Relaxed structures from a DFT study of the reaction Al(CH3)3(g) + H* → Al(CH3)2* + CH4(g) (exchange with a surface group; the two bonds swap partners) at a surface Si atom on H-covered 4H-SiC(0001)

They can include metastable forms and reference structures, such as a clean host or a free molecule. Learned potentials proposed many of the starting structures, and made any amorphous part.

A slab (AlC51H33Si48), relaxed in r2SCAN+rVV10 with the first 36 atoms held:
133
Lattice="10.6518 0 0 -5.3259 9.2247 0 0 0 27.5" pbc="T T F"
H 1.775 0 6
H 7.101 0 6
H -0.888 1.538 6
H 4.438 1.538 6
H 1.775 3.075 6
H 7.101 3.075 6
H -0.888 4.612 6
H 4.438 4.612 6
H -3.551 6.15 6
H 1.775 6.15 6
H -0.888 7.687 6
H 4.438 7.687 6
C 1.775 0 7.08
C 7.101 0 7.08
C -0.888 1.538 7.08
C 4.438 1.538 7.08
C 1.775 3.075 7.08
C 7.101 3.075 7.08
C -0.888 4.612 7.08
C 4.438 4.612 7.08
C -3.551 6.15 7.08
C 1.775 6.15 7.08
C -0.888 7.687 7.08
C 4.438 7.687 7.08
Si 3.551 0 7.707
Si 8.877 0 7.707
Si 0.888 1.538 7.707
Si 6.213 1.538 7.707
Si -1.775 3.075 7.707
Si 3.551 3.075 7.707
Si 0.888 4.612 7.707
Si 6.213 4.612 7.707
Si -1.775 6.15 7.707
Si 3.551 6.15 7.707
Si -4.438 7.687 7.707
Si 0.888 7.687 7.707
C 3.55 0 9.589
C 8.877 0 9.588
C 0.888 1.538 9.589
C 6.213 1.538 9.588
C -1.775 3.075 9.589
C 3.55 3.075 9.589
C 0.888 4.612 9.589
C 6.213 4.612 9.589
C -1.775 6.15 9.589
C 3.551 6.15 9.589
C -4.438 7.687 9.589
C 0.888 7.687 9.588
Si 0 0 10.223
Si 5.326 0 10.222
Si 2.663 1.537 10.223
Si 7.989 1.538 10.222
Si 0 3.075 10.223
Si 5.325 3.075 10.223
Si -2.663 4.613 10.223
Si 2.663 4.612 10.223
Si 0 6.15 10.223
Si 5.326 6.15 10.223
Si -2.663 7.687 10.223
Si 2.663 7.687 10.222
C 0 0 12.113
C 5.326 0 12.111
C 2.663 1.538 12.113
C 7.989 1.538 12.111
C 0 3.075 12.113
C 5.325 3.075 12.114
C -2.664 4.613 12.112
C 2.663 4.612 12.113
C 0 6.149 12.114
C 5.326 6.15 12.112
C -2.663 7.687 12.112
C 2.663 7.687 12.111
Si 8.876 0 12.739
Si 0.888 1.538 12.74
Si 6.214 1.537 12.739
Si -1.776 3.075 12.739
Si 3.55 3.075 12.74
Si 0.888 4.612 12.74
Si 6.213 4.613 12.742
Si -1.776 6.15 12.741
Si 3.551 6.151 12.739
Si -4.438 7.687 12.741
Si 0.888 7.688 12.739
Si -1.775 9.224 12.739
C 0.888 1.538 14.629
C 6.215 1.537 14.622
C 3.55 3.075 14.63
C 8.875 3.075 14.622
C 0.888 4.612 14.629
C 6.213 4.613 14.627
C -1.775 6.149 14.627
C 3.552 6.151 14.622
C -4.438 7.688 14.627
C 0.887 7.688 14.622
C -1.775 9.224 14.622
C 3.55 9.224 14.622
Si 7.101 0 15.244
Si 4.441 1.533 15.243
Si 9.759 1.537 15.243
Si 1.775 3.075 15.23
Si 7.1 3.074 15.244
Si -0.89 4.61 15.246
Si 4.438 4.616 15.245
Si -3.551 6.15 15.246
Si 1.777 6.155 15.243
Si -0.887 7.687 15.244
Si 4.438 7.689 15.244
Si -3.548 9.223 15.246
H 1.784 0.003 16.737
H 7.102 0 16.734
H 4.445 1.528 16.729
H 9.752 1.536 16.729
H 1.775 3.075 16.741
H 7.101 3.072 16.735
H -0.889 4.603 16.737
H 4.431 4.619 16.737
H -3.55 6.15 16.737
H 1.78 6.161 16.729
H -0.885 7.689 16.735
H 4.435 7.688 16.735
H 0.37 0.919 18.786
H 4.348 2.943 18.782
H 0.606 5.375 18.786
H 3.69 1.321 19.029
H -0.705 2.303 19.019
H 2.342 5.616 19.02
Al 1.775 3.079 19.138
C 0.25 1.866 19.318
C 3.59 2.369 19.32
C 1.486 5.006 19.318
H 0.154 1.607 20.381
H 3.864 2.425 20.382
H 1.308 5.217 20.381

A slab (AlC51H33Si48), relaxed in r2SCAN+rVV10 with the first 36 atoms held:
133
Lattice="10.6518 0 0 -5.3259 9.2247 0 0 0 27.5" pbc="T T F"
H 1.775 0 6
H 7.101 0 6
H -0.888 1.538 6
H 4.438 1.538 6
H 1.775 3.075 6
H 7.101 3.075 6
H -0.888 4.612 6
H 4.438 4.612 6
H -3.551 6.15 6
H 1.775 6.15 6
H -0.888 7.687 6
H 4.438 7.687 6
C 1.775 0 7.08
C 7.101 0 7.08
C -0.888 1.538 7.08
C 4.438 1.538 7.08
C 1.775 3.075 7.08
C 7.101 3.075 7.08
C -0.888 4.612 7.08
C 4.438 4.612 7.08
C -3.551 6.15 7.08
C 1.775 6.15 7.08
C -0.888 7.687 7.08
C 4.438 7.687 7.08
Si 3.551 0 7.707
Si 8.877 0 7.707
Si 0.888 1.538 7.707
Si 6.213 1.538 7.707
Si -1.775 3.075 7.707
Si 3.551 3.075 7.707
Si 0.888 4.612 7.707
Si 6.213 4.612 7.707
Si -1.775 6.15 7.707
Si 3.551 6.15 7.707
Si -4.438 7.687 7.707
Si 0.888 7.687 7.707
C 3.551 0 9.589
C 8.876 0 9.588
C 0.888 1.537 9.589
C 6.213 1.538 9.589
C -1.775 3.075 9.589
C 3.55 3.075 9.589
C 0.888 4.612 9.589
C 6.213 4.612 9.589
C -1.775 6.15 9.589
C 3.551 6.15 9.589
C -4.438 7.687 9.589
C 0.888 7.687 9.589
Si 0 0 10.222
Si 5.326 0 10.222
Si 2.663 1.537 10.223
Si 7.989 1.538 10.222
Si 0 3.075 10.223
Si 5.325 3.075 10.223
Si -2.663 4.613 10.222
Si 2.663 4.612 10.223
Si 0 6.15 10.223
Si 5.326 6.15 10.222
Si -2.663 7.687 10.223
Si 2.663 7.687 10.222
C 0 0 12.112
C 5.326 0 12.112
C 2.663 1.537 12.113
C 7.989 1.538 12.111
C 0 3.075 12.113
C 5.325 3.075 12.114
C -2.664 4.613 12.112
C 2.663 4.612 12.113
C 0 6.149 12.114
C 5.326 6.15 12.112
C -2.663 7.687 12.112
C 2.663 7.687 12.111
Si 3.551 -0.001 12.74
Si 8.876 0 12.739
Si 0.888 1.537 12.738
Si 6.214 1.537 12.74
Si -1.777 3.075 12.738
Si 3.55 3.075 12.742
Si 0.887 4.612 12.741
Si 6.213 4.613 12.741
Si -1.776 6.15 12.741
Si 3.551 6.15 12.739
Si -4.438 7.687 12.741
Si 0.888 7.688 12.74
C 3.552 -0.001 14.623
C 8.876 0 14.622
C 0.887 1.537 14.625
C 6.214 1.537 14.624
C 3.549 3.075 14.631
C 8.875 3.075 14.62
C 0.887 4.612 14.63
C 6.213 4.613 14.626
C -1.776 6.15 14.625
C 3.552 6.151 14.622
C -4.438 7.688 14.626
C 0.888 7.688 14.624
Si 1.778 -0.001 15.243
Si 7.102 0 15.244
Si 4.44 1.535 15.246
Si 9.761 1.538 15.24
Si 1.772 3.073 15.234
Si 7.101 3.074 15.244
Si -0.892 4.611 15.245
Si 4.438 4.616 15.245
Si -3.551 6.15 15.245
Si 1.779 6.153 15.242
Si -0.887 7.687 15.245
Si 4.438 7.689 15.244
H 1.785 0.004 16.734
H 7.104 0.001 16.735
H 4.442 1.532 16.735
H 9.759 1.541 16.727
H 1.762 3.064 16.739
H 7.104 3.074 16.735
H -0.897 4.602 16.735
H 4.433 4.623 16.736
H -3.549 6.151 16.736
H 1.792 6.159 16.731
H -0.887 7.687 16.737
H 4.437 7.689 16.735
H 0.763 5.242 18.504
H 0.505 0.484 18.776
H 3.958 3.26 18.802
H 3.655 1.542 19.085
H -0.826 1.593 19.134
Al 1.436 2.867 19.274
C 0.209 1.345 19.381
C 3.364 2.551 19.385
C 0.732 4.687 19.445
H -0.309 4.695 19.779
H 1.317 5.274 20.161
H 0.205 0.996 20.422
H 3.682 2.673 20.428

A slab (AlC50H29Si48), relaxed in r2SCAN+rVV10 with the first 36 atoms held:
128
Lattice="10.6518 0 0 -5.3259 9.2247 0 0 0 27.5" pbc="T T F"
H 1.775 0 6
H 7.101 0 6
H -0.888 1.538 6
H 4.438 1.538 6
H 1.775 3.075 6
H 7.101 3.075 6
H -0.888 4.612 6
H 4.438 4.612 6
H -3.551 6.15 6
H 1.775 6.15 6
H -0.888 7.687 6
H 4.438 7.687 6
C 1.775 0 7.08
C 7.101 0 7.08
C -0.888 1.538 7.08
C 4.438 1.538 7.08
C 1.775 3.075 7.08
C 7.101 3.075 7.08
C -0.888 4.612 7.08
C 4.438 4.612 7.08
C -3.551 6.15 7.08
C 1.775 6.15 7.08
C -0.888 7.687 7.08
C 4.438 7.687 7.08
Si 3.551 0 7.707
Si 8.877 0 7.707
Si 0.888 1.538 7.707
Si 6.213 1.538 7.707
Si -1.775 3.075 7.707
Si 3.551 3.075 7.707
Si 0.888 4.612 7.707
Si 6.213 4.612 7.707
Si -1.775 6.15 7.707
Si 3.551 6.15 7.707
Si -4.438 7.687 7.707
Si 0.888 7.687 7.707
C 3.55 0 9.589
C 8.877 0 9.589
C 0.888 1.538 9.589
C 6.213 1.537 9.589
C -1.775 3.075 9.588
C 3.551 3.075 9.589
C 0.888 4.612 9.589
C 6.213 4.612 9.589
C -1.775 6.15 9.589
C 3.55 6.149 9.589
C -4.439 7.687 9.588
C 0.887 7.687 9.588
Si 0.001 0.001 10.223
Si 5.326 -0.001 10.222
Si 2.663 1.538 10.224
Si 7.989 1.538 10.222
Si 0 3.075 10.224
Si 5.325 3.075 10.224
Si -2.663 4.612 10.222
Si 2.663 4.611 10.224
Si 0.001 6.149 10.223
Si 5.326 6.15 10.223
Si -2.664 7.688 10.221
Si 2.663 7.687 10.222
C 0.001 0.002 12.113
C 2.663 1.538 12.114
C 7.99 1.537 12.111
C 0 3.075 12.113
C 5.325 3.075 12.113
C -2.663 4.612 12.112
C 2.663 4.611 12.114
C 0.001 6.148 12.113
C 5.326 6.15 12.114
C -2.664 7.688 12.11
C 2.662 7.687 12.111
C 0 9.224 12.113
Si 3.549 0 12.737
Si 8.877 -0.001 12.736
Si 0.89 1.542 12.746
Si 6.214 1.538 12.737
Si -1.775 3.074 12.74
Si 3.548 3.075 12.749
Si 0.889 4.608 12.746
Si 6.214 4.611 12.739
Si 3.549 6.149 12.738
Si -1.776 6.151 12.735
Si -4.438 7.689 12.74
Si 0.887 7.685 12.74
C 3.549 -0.001 14.622
C 0.888 1.54 14.628
C 6.217 1.536 14.62
C -1.775 3.074 14.627
C 3.552 3.074 14.632
C 0.887 4.611 14.627
C 6.216 4.613 14.624
C 3.549 6.15 14.623
C -1.778 6.153 14.617
C -4.438 7.688 14.63
C 0.887 7.686 14.63
C 3.549 9.222 14.62
Si 1.773 0.007 15.236
Si 7.102 0.001 15.241
Si 4.442 1.536 15.235
Si 9.766 1.532 15.235
Si 7.101 3.074 15.242
Si -0.888 4.619 15.234
Si 4.439 4.612 15.236
Si -3.549 6.15 15.241
Si 1.772 6.143 15.235
Si -0.891 7.686 15.24
Si 4.436 7.687 15.241
Si 1.777 3.076 15.332
H 1.777 0.029 16.737
H 7.105 0.005 16.733
H 4.453 1.502 16.722
H 9.761 1.51 16.726
H 7.096 3.072 16.735
H -0.905 4.646 16.722
H 4.437 4.64 16.728
H -3.543 6.147 16.733
H 1.78 6.119 16.736
H -0.896 7.684 16.732
H 4.431 7.688 16.733
Al 1.79 3.086 17.87
H -0.756 3.05 18.506
H 4.351 3.037 18.471
C 3.4 2.785 18.937
C 0.181 3.406 18.933
H 0.065 4.486 19.086
H 3.449 1.723 19.206
H 0.303 2.96 19.925
H 3.316 3.339 19.877
